Relaxed structures from a DFT study of Al on Ga's site at the threading edge (a-type) dislocation in GaN (P63mc)

They can include metastable forms and reference structures, such as a clean host or a free molecule. Learned potentials proposed many of the starting structures, and made any amorphous part.

The defect in the dipole's cell (AlGa339N340, charge +1, net moment 1 μB), relaxed in r2SCAN:
680
Lattice="27.1054 0 -0.0001 1.511 27.6512 -0.0001 0 0 10.3674" pbc="T T T"
Ga 16.189 1.614 0.001
Ga 19.522 1.555 0.001
Ga 22.862 1.604 0.001
Ga 12.82 1.769 0.001
Ga 26.25 1.753 0.001
Ga 2.557 1.933 0
Ga 9.427 1.946 0
Ga 21.164 4.28 -0.001
Ga 4.123 4.733 0.001
Ga 7.867 4.752 0.001
Ga 19.523 7.011 0
Ga 22.721 7.033 -0.001
Ga 17.974 9.804 0.003
Ga 21.075 9.769 0.004
Ga 24.167 9.847 0.004
Ga 14.911 9.943 0.002
Ga 27.197 10.042 0.002
Ga 11.896 10.131 0.001
Ga 19.521 12.538 0.007
Ga 22.581 12.559 0.007
Ga 16.496 12.689 0.004
Ga 25.592 12.759 0.003
Ga 13.502 12.896 0.002
Ga 1.446 13.056 0.001
Ga 10.528 13.124 0
Ga 4.454 13.265 -0.001
Ga 7.516 13.286 -0.001
Ga 18.051 15.411 0.009
Ga 24.025 15.454 0.009
Ga 15.08 15.663 0.005
Ga 26.983 15.765 0.005
Ga 12.082 15.864 0.004
Ga 2.897 15.973 0.004
Ga 9.048 16.015 0.003
Ga 5.971 16.056 0.002
Ga 19.651 18.067 0.01
Ga 22.416 18.083 0.01
Ga 16.734 18.414 0.015
Ga 25.329 18.475 0.015
Ga 13.704 18.605 0.007
Ga 1.271 18.683 0.007
Ga 10.627 18.747 0.004
Ga 4.378 18.795 0.004
Ga 7.508 18.815 0.003
Ga 18.832 21.128 0.019
Ga 23.231 21.151 0.019
Ga 15.574 21.29 0.005
Ga 26.504 21.336 0.006
Ga 12.341 21.448 0.002
Ga 2.655 21.488 0.003
Ga 9.12 21.541 0.002
Ga 5.893 21.556 0.002
Ga 21.033 23.707 0.019
Ga 17.523 23.903 0.012
Ga 24.551 23.922 0.013
Ga 14.143 24.079 0.004
Ga 27.951 24.102 0.005
Ga 4.199 24.242 0.002
Ga 10.809 24.226 0.002
Ga 7.508 24.283 0.001
Ga 19.346 26.496 0.004
Ga 22.721 26.498 0.004
Ga 15.94 26.663 0.004
Ga 26.142 26.667 0.005
Ga 2.445 26.842 0.003
Ga 12.554 26.838 0.002
Ga 5.836 26.992 0
Ga 9.177 26.991 0
N 17.979 9.816 1.948
N 21.079 9.778 1.947
N 24.171 9.858 1.947
N 14.908 9.956 1.949
N 11.879 10.147 1.946
N 27.212 10.053 1.944
N 3.035 10.377 1.924
N 8.944 10.42 1.924
N 5.989 10.651 1.9
N 19.528 12.56 1.942
N 22.574 12.581 1.941
N 16.506 12.706 1.945
N 25.582 12.775 1.942
N 13.512 12.918 1.947
N 1.435 13.069 1.939
N 10.535 13.138 1.939
N 4.438 13.295 1.93
N 7.528 13.316 1.93
N 21.039 15.293 1.918
N 18.051 15.429 1.941
N 24.022 15.471 1.94
N 15.088 15.687 1.948
N 26.972 15.784 1.945
N 12.091 15.882 1.945
N 2.885 15.991 1.942
N 9.06 16.033 1.942
N 5.97 16.07 1.941
N 19.579 18.105 1.914
N 22.484 18.122 1.914
N 25.36 18.498 1.949
N 13.691 18.622 1.949
N 1.282 18.695 1.947
N 4.382 18.801 1.947
N 7.512 18.821 1.948
N 10.627 18.758 1.948
N 18.6 21.149 1.942
N 23.456 21.17 1.942
N 19.522 1.53 1.966
N 16.194 1.587 1.967
N 22.858 1.573 1.967
N 12.82 1.744 1.966
N 26.25 1.723 1.965
N 2.56 1.907 1.968
N 9.424 1.923 1.968
N 5.996 2.084 1.975
N 17.882 4.278 1.961
N 21.166 4.263 1.961
N 24.474 4.333 1.961
N 14.587 4.371 1.962
N 0.731 4.493 1.964
N 11.244 4.534 1.965
N 4.169 4.705 1.972
N 7.819 4.725 1.973
N 19.525 7.008 1.955
N 22.735 7.029 1.955
N 16.324 7.074 1.955
N 25.956 7.143 1.955
N 13.122 7.213 1.956
N 2.094 7.359 1.953
N 9.893 7.413 1.954
N 5.212 7.796 1.951
N 6.781 7.807 1.952
N 16.701 18.441 1.951
N 15.5 21.299 1.955
N 26.574 21.34 1.955
N 12.321 21.446 1.955
N 2.676 21.482 1.955
N 5.899 21.549 1.955
N 9.117 21.536 1.955
N 21.032 23.637 1.992
N 17.519 23.882 1.976
N 24.554 23.897 1.976
N 14.141 24.06 1.965
N 27.954 24.079 1.965
N 4.198 24.221 1.963
N 10.811 24.208 1.963
N 7.508 24.266 1.962
N 19.352 26.46 1.974
N 22.715 26.459 1.974
N 15.944 26.635 1.969
N 26.139 26.633 1.969
N 2.442 26.811 1.966
N 12.557 26.812 1.966
N 5.832 26.964 1.968
N 9.182 26.965 1.968
Ga 19.913 19.924 2.513
Ga 22.147 19.94 2.512
Ga 17.851 0.677 2.594
Ga 21.194 0.675 2.594
Ga 14.472 0.828 2.594
Ga 24.587 0.824 2.594
Ga 0.89 0.999 2.595
Ga 11.085 1.004 2.595
Ga 4.309 1.169 2.592
Ga 7.682 1.171 2.592
Ga 16.217 3.439 2.593
Ga 19.521 3.382 2.593
Ga 22.832 3.423 2.593
Ga 12.881 3.588 2.593
Ga 26.187 3.564 2.593
Ga 2.485 3.749 2.597
Ga 9.499 3.768 2.597
Ga 5.996 3.965 2.598
Ga 17.908 6.122 2.593
Ga 21.136 6.106 2.593
Ga 14.686 6.216 2.592
Ga 24.376 6.175 2.593
Ga 0.531 6.33 2.591
Ga 11.449 6.377 2.591
Ga 3.821 6.53 2.592
Ga 8.175 6.553 2.593
Ga 19.52 8.845 2.596
Ga 16.402 8.915 2.596
Ga 22.652 8.865 2.596
Ga 25.76 8.978 2.597
Ga 13.324 9.056 2.596
Ga 1.703 9.184 2.597
Ga 10.292 9.246 2.597
Ga 4.612 9.553 2.589
Ga 7.379 9.57 2.589
Ga 17.979 11.644 2.597
Ga 21.059 11.602 2.597
Ga 24.134 11.685 2.597
Ga 14.945 11.797 2.596
Ga 27.155 11.893 2.594
Ga 11.947 11.997 2.593
Ga 3.01 12.196 2.592
Ga 8.974 12.24 2.592
Ga 5.989 12.406 2.591
Ga 19.515 14.371 2.596
Ga 22.575 14.391 2.596
Ga 16.498 14.534 2.596
Ga 25.587 14.601 2.595
Ga 13.524 14.764 2.594
Ga 1.441 14.897 2.594
Ga 10.53 14.969 2.593
Ga 4.448 15.098 2.595
Ga 7.509 15.119 2.594
Ga 21.038 17.077 2.584
Ga 18.057 17.242 2.594
Ga 24.018 17.282 2.594
Ga 15.131 17.53 2.597
Ga 26.94 17.617 2.597
Ga 12.116 17.718 2.594
Ga 2.863 17.812 2.595
Ga 5.954 17.89 2.594
Ga 9.054 17.856 2.594
Ga 16.984 20.263 2.597
Ga 25.083 20.312 2.598
Ga 13.86 20.453 2.59
Ga 28.224 20.518 2.591
Ga 4.308 20.628 2.591
Ga 7.506 20.649 2.591
Ga 10.694 20.587 2.591
Ga 19.162 22.92 2.6
Ga 22.905 22.938 2.601
Ga 15.763 23.123 2.59
Ga 26.319 23.159 2.591
Ga 2.564 23.311 2.591
Ga 12.434 23.279 2.59
Ga 5.866 23.383 2.591
Ga 9.146 23.371 2.591
Ga 21.032 25.552 2.594
Ga 17.6 25.722 2.595
Ga 24.473 25.734 2.596
Ga 14.206 25.897 2.594
Ga 27.887 25.912 2.594
Ga 4.169 26.061 2.592
Ga 7.507 26.11 2.592
Ga 10.838 26.051 2.592
N 17.913 6.126 4.547
N 21.129 6.112 4.547
N 14.711 6.216 4.545
N 24.35 6.18 4.545
N 0.449 6.322 4.541
N 11.535 6.363 4.542
N 3.563 6.489 4.521
N 8.439 6.509 4.522
N 19.517 8.841 4.54
N 16.404 8.905 4.54
N 22.645 8.861 4.54
N 13.342 9.041 4.538
N 25.743 8.967 4.537
N 1.664 9.166 4.532
N 10.335 9.223 4.533
N 4.54 9.538 4.501
N 7.455 9.555 4.502
N 17.97 11.631 4.536
N 21.058 11.592 4.536
N 24.141 11.672 4.535
N 14.94 11.782 4.537
N 27.159 11.88 4.535
N 11.945 11.979 4.537
N 3.005 12.193 4.524
N 8.981 12.235 4.524
N 5.99 12.372 4.512
N 19.505 14.348 4.529
N 22.586 14.369 4.529
N 16.495 14.526 4.534
N 25.592 14.595 4.533
N 13.521 14.748 4.539
N 1.444 14.889 4.533
N 10.526 14.959 4.534
N 4.453 15.083 4.529
N 7.502 15.104 4.529
N 21.04 17.006 4.498
N 18.09 17.244 4.527
N 23.988 17.286 4.527
N 15.156 17.519 4.543
N 26.917 17.611 4.541
N 12.126 17.709 4.542
N 2.854 17.806 4.539
N 9.052 17.848 4.539
N 5.949 17.885 4.538
N 4.292 20.633 4.548
N 10.708 20.589 4.548
N 7.504 20.654 4.547
N 17.848 0.696 4.561
N 21.196 0.696 4.561
N 14.474 0.848 4.558
N 24.585 0.849 4.558
N 0.887 1.027 4.559
N 11.087 1.026 4.559
N 4.314 1.202 4.563
N 7.677 1.202 4.563
N 19.52 3.395 4.554
N 22.83 3.44 4.554
N 16.219 3.453 4.554
N 12.89 3.601 4.554
N 26.178 3.582 4.554
N 2.471 3.764 4.561
N 9.514 3.778 4.561
N 5.997 4.024 4.574
N 20.248 19.848 4.567
N 21.815 19.859 4.569
N 17.146 20.253 4.557
N 24.925 20.305 4.557
N 13.913 20.451 4.552
N 28.172 20.52 4.551
N 19.212 22.933 4.573
N 22.857 22.952 4.573
N 15.788 23.128 4.56
N 26.295 23.169 4.56
N 2.553 23.328 4.555
N 12.443 23.291 4.556
N 5.863 23.398 4.553
N 9.147 23.384 4.553
N 21.033 25.576 4.572
N 17.607 25.737 4.564
N 24.466 25.752 4.564
N 14.211 25.917 4.559
N 27.882 25.937 4.559
N 4.17 26.088 4.558
N 7.507 26.131 4.557
N 10.836 26.074 4.558
Ga 4.886 7.713 5.085
Ga 7.112 7.73 5.087
Ga 16.189 1.614 5.184
Ga 19.522 1.555 5.185
Ga 22.861 1.603 5.185
Ga 12.82 1.769 5.184
Ga 26.249 1.753 5.185
Ga 2.557 1.933 5.184
Ga 9.427 1.945 5.184
Ga 5.996 2.12 5.181
Ga 17.882 4.292 5.183
Ga 21.164 4.28 5.183
Ga 14.592 4.385 5.181
Ga 24.467 4.352 5.181
Ga 0.712 4.507 5.178
Ga 11.263 4.545 5.178
Ga 4.123 4.733 5.185
Ga 7.867 4.752 5.185
Ga 19.523 7.011 5.183
Ga 22.721 7.033 5.183
Ga 16.334 7.074 5.182
Ga 25.913 7.143 5.18
Ga 13.167 7.209 5.179
Ga 1.948 7.35 5.18
Ga 10.043 7.401 5.18
Ga 17.974 9.804 5.187
Ga 21.075 9.768 5.187
Ga 24.167 9.847 5.187
Ga 14.911 9.943 5.186
Ga 27.197 10.042 5.186
Ga 11.896 10.131 5.185
Ga 3.014 10.374 5.179
Ga 8.97 10.416 5.179
Ga 5.991 10.574 5.167
Ga 19.521 12.537 5.189
Ga 22.581 12.558 5.189
Ga 16.496 12.689 5.187
Ga 25.592 12.76 5.187
Ga 13.502 12.896 5.186
Ga 1.446 13.056 5.184
Ga 10.528 13.124 5.184
Ga 4.454 13.265 5.183
Ga 7.516 13.286 5.183
Ga 21.04 15.248 5.198
Ga 18.053 15.413 5.186
Ga 24.022 15.456 5.185
Ga 15.08 15.663 5.188
Ga 26.982 15.765 5.188
Ga 12.082 15.864 5.187
Ga 2.897 15.973 5.187
Ga 9.048 16.015 5.187
Ga 5.97 16.056 5.186
Ga 19.651 18.082 5.184
Ga 22.416 18.099 5.184
Ga 16.736 18.417 5.192
Ga 25.328 18.477 5.192
Ga 13.704 18.606 5.19
Ga 1.27 18.683 5.19
Ga 10.627 18.747 5.188
Ga 4.378 18.795 5.188
Ga 7.508 18.815 5.187
Ga 18.858 21.113 5.185
Ga 23.204 21.135 5.185
Ga 15.577 21.29 5.182
Ga 26.5 21.336 5.183
Ga 12.342 21.448 5.185
Ga 2.654 21.488 5.186
Ga 9.12 21.541 5.185
Ga 5.893 21.557 5.185
Ga 21.032 23.704 5.194
Ga 17.527 23.898 5.191
Ga 24.547 23.916 5.192
Ga 14.144 24.078 5.187
Ga 27.95 24.102 5.187
Ga 4.199 24.242 5.185
Ga 10.809 24.226 5.185
Ga 7.508 24.283 5.185
Ga 19.346 26.496 5.187
Ga 22.721 26.498 5.187
Ga 15.941 26.662 5.188
Ga 26.142 26.666 5.188
Ga 2.444 26.842 5.186
Ga 12.554 26.838 5.186
Ga 5.836 26.992 5.184
Ga 9.177 26.991 5.184
N 19.522 1.529 7.15
N 12.821 1.743 7.15
N 26.25 1.722 7.149
N 17.882 4.277 7.144
N 21.166 4.263 7.144
N 24.473 4.333 7.145
N 14.588 4.37 7.146
N 0.731 4.492 7.148
N 11.244 4.534 7.148
N 19.525 7.008 7.139
N 22.735 7.029 7.139
N 16.324 7.074 7.139
N 25.956 7.143 7.139
N 13.122 7.213 7.14
N 2.094 7.359 7.136
N 9.893 7.413 7.137
N 5.212 7.796 7.135
N 6.781 7.807 7.135
N 17.979 9.817 7.132
N 21.079 9.778 7.131
N 24.171 9.859 7.131
N 14.908 9.956 7.133
N 11.88 10.147 7.13
N 27.211 10.054 7.128
N 3.035 10.377 7.108
N 8.944 10.42 7.108
N 5.989 10.651 7.084
N 19.53 12.562 7.124
N 22.572 12.583 7.124
N 16.507 12.706 7.128
N 25.581 12.775 7.126
N 13.513 12.919 7.13
N 1.434 13.069 7.123
N 10.536 13.139 7.123
N 4.438 13.295 7.114
N 7.528 13.316 7.114
N 21.038 15.324 7.124
N 18.053 15.425 7.119
N 24.019 15.468 7.118
N 15.091 15.688 7.132
N 26.968 15.785 7.129
N 12.093 15.883 7.129
N 2.883 15.992 7.125
N 9.06 16.033 7.126
N 5.97 16.07 7.125
N 19.627 18.058 7.116
N 22.436 18.077 7.116
N 16.72 18.439 7.133
N 25.341 18.496 7.131
N 13.699 18.623 7.132
N 1.274 18.696 7.131
N 4.379 18.801 7.131
N 7.512 18.821 7.131
N 10.63 18.758 7.132
N 18.664 21.133 7.131
N 23.396 21.155 7.13
N 15.514 21.3 7.136
N 26.561 21.341 7.136
N 12.326 21.446 7.139
N 2.671 21.481 7.139
N 5.897 21.549 7.139
N 9.118 21.535 7.139
N 14.144 24.058 7.148
N 27.951 24.077 7.148
N 4.197 24.22 7.146
N 10.812 24.208 7.146
N 7.508 24.265 7.146
N 2.441 26.81 7.15
N 12.558 26.811 7.15
N 16.194 1.586 7.15
N 22.858 1.572 7.15
N 2.56 1.907 7.152
N 9.424 1.922 7.152
N 5.996 2.084 7.158
N 4.169 4.705 7.156
N 7.819 4.725 7.157
N 21.032 23.633 7.173
N 17.526 23.871 7.158
N 24.547 23.886 7.158
N 19.353 26.458 7.158
N 22.714 26.457 7.158
N 15.946 26.631 7.152
N 26.137 26.63 7.152
N 5.831 26.964 7.151
N 9.182 26.965 7.151
Ga 17.851 0.676 7.777
Ga 21.194 0.675 7.777
Ga 14.473 0.826 7.778
Ga 24.586 0.822 7.778
Ga 0.889 0.999 7.779
Ga 11.086 1.003 7.778
Ga 4.309 1.169 7.776
Ga 7.682 1.171 7.776
Ga 16.217 3.438 7.776
Ga 19.521 3.381 7.777
Ga 22.832 3.422 7.776
Ga 12.882 3.587 7.776
Ga 26.187 3.563 7.777
Ga 2.485 3.749 7.781
Ga 9.499 3.768 7.78
Ga 5.996 3.965 7.781
Ga 17.909 6.122 7.777
Ga 21.136 6.106 7.777
Ga 14.686 6.216 7.776
Ga 24.376 6.175 7.776
Ga 0.531 6.33 7.775
Ga 11.449 6.377 7.775
Ga 3.821 6.53 7.776
Ga 8.175 6.553 7.777
Ga 19.52 8.845 7.78
Ga 16.402 8.915 7.78
Ga 22.652 8.865 7.78
Ga 25.759 8.978 7.781
Ga 13.324 9.057 7.78
Ga 1.703 9.185 7.781
Ga 10.292 9.246 7.78
Ga 4.612 9.553 7.773
Ga 7.379 9.57 7.772
Ga 17.981 11.645 7.781
Ga 21.059 11.602 7.781
Ga 24.133 11.687 7.781
Ga 14.945 11.797 7.78
Ga 27.155 11.893 7.778
Ga 11.947 11.998 7.777
Ga 3.009 12.197 7.776
Ga 8.974 12.241 7.776
Ga 5.989 12.407 7.775
Ga 19.517 14.37 7.78
Ga 22.572 14.391 7.78
Ga 16.498 14.532 7.78
Ga 25.586 14.599 7.779
Ga 13.526 14.765 7.778
Ga 1.439 14.898 7.778
Ga 10.531 14.969 7.777
Ga 4.447 15.098 7.778
Ga 7.509 15.12 7.778
Al 21.038 17.052 7.769
Ga 18.057 17.226 7.781
Ga 24.017 17.268 7.781
Ga 15.138 17.531 7.78
Ga 26.933 17.617 7.781
Ga 12.12 17.719 7.778
Ga 2.859 17.813 7.779
Ga 5.953 17.89 7.777
Ga 9.055 17.856 7.777
Ga 19.832 19.826 7.766
Ga 22.232 19.845 7.766
Ga 16.984 20.262 7.778
Ga 25.083 20.313 7.779
Ga 13.865 20.453 7.774
Ga 28.219 20.518 7.775
Ga 4.306 20.628 7.775
Ga 7.506 20.649 7.775
Ga 10.696 20.587 7.775
Ga 19.172 22.927 7.79
Ga 22.895 22.945 7.79
Ga 15.765 23.124 7.776
Ga 26.317 23.161 7.777
Ga 2.563 23.311 7.775
Ga 12.435 23.279 7.775
Ga 5.866 23.383 7.775
Ga 9.146 23.37 7.775
Ga 21.032 25.553 7.778
Ga 17.602 25.718 7.778
Ga 24.471 25.73 7.778
Ga 14.207 25.896 7.777
Ga 27.887 25.911 7.778
Ga 4.169 26.061 7.776
Ga 7.507 26.11 7.775
Ga 10.838 26.051 7.776
N 21.039 17.014 9.634
N 17.848 0.696 9.745
N 21.196 0.696 9.745
N 14.473 0.849 9.741
N 24.585 0.85 9.741
N 0.887 1.027 9.742
N 11.087 1.026 9.742
N 4.314 1.202 9.747
N 7.677 1.201 9.747
N 19.52 3.395 9.738
N 22.83 3.441 9.737
N 16.219 3.453 9.738
N 12.89 3.601 9.738
N 26.178 3.582 9.737
N 2.471 3.764 9.745
N 9.514 3.778 9.745
N 17.913 6.126 9.73
N 21.129 6.112 9.73
N 14.711 6.216 9.729
N 24.35 6.18 9.729
N 0.449 6.322 9.725
N 11.535 6.363 9.726
N 3.563 6.489 9.705
N 8.439 6.509 9.706
N 19.517 8.842 9.724
N 16.405 8.906 9.723
N 22.645 8.861 9.723
N 13.342 9.041 9.722
N 25.743 8.968 9.721
N 1.664 9.166 9.716
N 10.335 9.223 9.717
N 4.54 9.538 9.685
N 7.455 9.555 9.685
N 17.971 11.631 9.72
N 21.058 11.593 9.72
N 24.141 11.673 9.718
N 14.94 11.782 9.721
N 27.159 11.88 9.718
N 11.945 11.979 9.72
N 3.005 12.193 9.707
N 8.981 12.235 9.708
N 5.99 12.372 9.695
N 19.502 14.348 9.711
N 22.589 14.369 9.71
N 16.495 14.526 9.718
N 25.592 14.595 9.717
N 13.521 14.748 9.722
N 1.444 14.889 9.717
N 10.526 14.959 9.718
N 4.453 15.083 9.713
N 7.502 15.104 9.713
N 18.086 17.241 9.708
N 23.992 17.284 9.708
N 15.156 17.519 9.725
N 26.916 17.612 9.723
N 12.126 17.709 9.725
N 2.853 17.806 9.722
N 9.052 17.848 9.722
N 5.949 17.885 9.721
N 20.243 19.857 9.715
N 21.821 19.867 9.714
N 17.145 20.25 9.732
N 24.926 20.303 9.732
N 13.914 20.451 9.734
N 28.172 20.52 9.733
N 4.291 20.633 9.731
N 10.708 20.589 9.731
N 7.504 20.654 9.73
N 15.788 23.127 9.745
N 26.294 23.168 9.745
N 2.553 23.328 9.739
N 12.443 23.291 9.739
N 5.863 23.398 9.736
N 9.147 23.384 9.737
N 17.607 25.738 9.746
N 24.467 25.753 9.745
N 14.211 25.916 9.742
N 27.882 25.937 9.742
N 4.17 26.088 9.742
N 7.507 26.131 9.74
N 10.836 26.074 9.742
N 5.997 4.024 9.757
N 19.212 22.936 9.759
N 22.857 22.956 9.758
N 21.033 25.576 9.755
Ga 4.886 7.713 10.269
Ga 7.112 7.73 10.27
Ga 5.996 2.12 10.365
Ga 17.882 4.293 10.366
Ga 14.592 4.385 10.364
Ga 24.467 4.352 10.365
Ga 0.713 4.507 10.362
Ga 11.263 4.545 10.361
Ga 16.334 7.074 10.366
Ga 25.913 7.144 10.364
Ga 13.167 7.21 10.363
Ga 1.948 7.35 10.364
Ga 10.043 7.401 10.363
Ga 3.014 10.374 10.363
Ga 8.97 10.416 10.363
Ga 5.991 10.574 10.351
Ga 21.04 15.255 10.366
